Relaxed surfaces of Sb2Te2Se (R-3m)

Miller indices refer to the conventional cell with roughly a = 4.2 Å, c = 29.9 Å. A slab's termination, or an adsorbate's site, needn't be the most stable one. Unless it was free, the lattice is the bulk crystal's, which may come from another functional.

A (11-20) slab (10 Sb, 5 Se and 10 Te atoms), relaxed in r2SCAN+rVV10 with the first 5 atoms held:
25
Lattice="7.2734 0 0 2.4245 10.1665 0 0 0 22.6786" pbc="T T F"
Se 0 0 11.339
Sb 4.849 1.786 11.339
Te 2.424 3.516 11.339
Te 7.273 6.65 11.339
Sb 4.849 8.38 11.339
Te 2.298 3.41 7.069
Te 7.4 6.756 7.069
Sb 4.632 1.874 7.206
Sb 5.066 8.292 7.206
Se 0 0 7.299
Se 3.637 0 8.888
Sb 1.089 1.739 9.095
Sb 8.609 8.428 9.095
Te 5.973 3.465 9.239
Te 3.725 6.701 9.239
Te 5.973 3.465 13.439
Te 3.725 6.701 13.439
Sb 1.089 1.739 13.584
Sb 8.609 8.428 13.584
Se 3.637 0 13.79
Se 0 0 15.38
Sb 4.632 1.874 15.473
Sb 5.066 8.292 15.473
Te 2.298 3.41 15.61
Te 7.4 6.756 15.61

A (11-20) slab with CO added as an adsorbate (1 C, 1 O, 10 Sb, 5 Se and 10 Te atoms), relaxed in r2SCAN+rVV10 with the first 15 atoms held:
27
Lattice="7.2734 0 0 2.4245 10.1665 0 0 0 22.6786" pbc="T T F"
Te 2.298 3.41 5.819
Te 7.4 6.756 5.819
Se 0 0 6.049
Sb 4.632 1.874 5.956
Sb 5.066 8.292 5.956
Se 3.637 0 7.638
Sb 1.089 1.739 7.845
Sb 8.609 8.428 7.845
Te 5.973 3.465 7.989
Te 3.725 6.701 7.989
Se 0 0 10.089
Sb 4.849 1.786 10.089
Te 2.424 3.516 10.089
Te 7.273 6.65 10.089
Sb 4.849 8.38 10.089
Te 6.217 3.682 11.897
Te 3.592 6.644 12.085
Sb 8.404 8.375 12.159
Sb 1.231 1.807 12.293
Se 5.915 9.946 12.344
Sb 4.994 8.245 14.09
Se 6.656 0.538 14.25
Te 7.285 6.674 14.282
Sb 5.493 2.807 14.516
Te 2.692 3.057 14.487
C 6.455 10.028 16.342
O 4.358 0.156 17.381

A (11-20) slab with CO added as an adsorbate (1 C, 1 O, 10 Sb, 5 Se and 10 Te atoms), relaxed in r2SCAN+rVV10 with the first 15 atoms held:
27
Lattice="7.2734 0 0 2.4245 10.1665 0 0 0 22.6786" pbc="T T F"
Te 2.298 3.41 5.819
Te 7.4 6.756 5.819
Se 0 0 6.049
Sb 4.632 1.874 5.956
Sb 5.066 8.292 5.956
Se 3.637 0 7.638
Sb 1.089 1.739 7.845
Sb 8.609 8.428 7.845
Te 5.973 3.465 7.989
Te 3.725 6.701 7.989
Se 0 0 10.089
Sb 4.849 1.786 10.089
Te 2.424 3.516 10.089
Te 7.273 6.65 10.089
Sb 4.849 8.38 10.089
Te 3.552 6.566 12.005
Te 6.049 3.479 12.141
Sb 1.241 1.83 12.155
Se 3.721 0.155 12.294
Sb 8.468 8.356 12.31
Sb 4.598 1.836 14.106
Te 2.362 3.485 14.262
Se 2.615 9.946 14.32
Te 7.348 6.654 14.407
Sb 4.625 6.991 14.595
C 4.37 9.228 14.839
O 5.179 9.862 15.442

A (11-20) slab (10 Sb, 5 Se and 10 Te atoms), relaxed in r2SCAN+rVV10 with the first 15 atoms held:
25
Lattice="7.2734 0 0 2.4245 10.1665 0 0 0 22.6786" pbc="T T F"
Te 2.298 3.41 5.819
Te 7.4 6.756 5.819
Se 0 0 6.049
Sb 4.632 1.874 5.956
Sb 5.066 8.292 5.956
Se 3.637 0 7.638
Sb 1.089 1.739 7.845
Sb 8.609 8.428 7.845
Te 5.973 3.465 7.989
Te 3.725 6.701 7.989
Se 0 0 10.089
Sb 4.849 1.786 10.089
Te 2.424 3.516 10.089
Te 7.273 6.65 10.089
Sb 4.849 8.38 10.089
Te 6.208 3.674 11.908
Te 3.595 6.653 12.104
Sb 8.407 8.386 12.153
Sb 1.219 1.805 12.301
Se 5.926 9.95 12.32
Sb 5.029 8.255 14.085
Se 6.639 0.519 14.251
Te 7.306 6.677 14.274
Sb 5.473 2.779 14.527
Te 2.675 3.038 14.497

A (11-20) slab (10 Sb, 5 Se and 10 Te atoms), relaxed in HSE06+D4 with the first 15 atoms held:
25
Lattice="7.2734 0 0 2.4245 10.1665 0 0 0 22.6786" pbc="T T F"
Te 2.298 3.41 5.819
Te 7.4 6.756 5.819
Se 0 0 6.049
Sb 4.632 1.874 5.956
Sb 5.066 8.292 5.956
Se 3.637 0 7.638
Sb 1.089 1.739 7.845
Sb 8.609 8.428 7.845
Te 5.973 3.465 7.989
Te 3.725 6.701 7.989
Se 0 0 10.089
Sb 4.849 1.786 10.089
Te 2.424 3.516 10.089
Te 7.273 6.65 10.089
Sb 4.849 8.38 10.089
Te 6.229 3.668 11.838
Te 3.585 6.665 12.049
Sb 8.407 8.396 12.096
Sb 1.209 1.791 12.231
Se 5.94 9.966 12.256
Sb 5.032 8.266 13.993
Se 6.618 0.54 14.161
Te 7.282 6.679 14.178
Sb 5.455 2.783 14.423
Te 2.671 3.024 14.394

A (11-20) slab with CO added as an adsorbate (1 C, 1 O, 10 Sb, 5 Se and 10 Te atoms), relaxed in HSE06+D4 with the first 15 atoms held:
27
Lattice="7.2734 0 0 2.4245 10.1665 0 0 0 22.6786" pbc="T T F"
Te 2.298 3.41 5.819
Te 7.4 6.756 5.819
Se 0 0 6.049
Sb 4.632 1.874 5.956
Sb 5.066 8.292 5.956
Se 3.637 0 7.638
Sb 1.089 1.739 7.845
Sb 8.609 8.428 7.845
Te 5.973 3.465 7.989
Te 3.725 6.701 7.989
Se 0 0 10.089
Sb 4.849 1.786 10.089
Te 2.424 3.516 10.089
Te 7.273 6.65 10.089
Sb 4.849 8.38 10.089
Te 6.236 3.675 11.817
Te 3.582 6.656 12.025
Sb 8.409 8.386 12.094
Sb 1.216 1.795 12.221
Se 5.937 9.968 12.26
Sb 5.006 8.265 13.989
Se 6.624 0.569 14.167
Te 7.256 6.676 14.182
Sb 5.469 2.82 14.411
Te 2.685 3.035 14.387
C 6.428 9.977 16.279
O 4.3 0.087 17.326
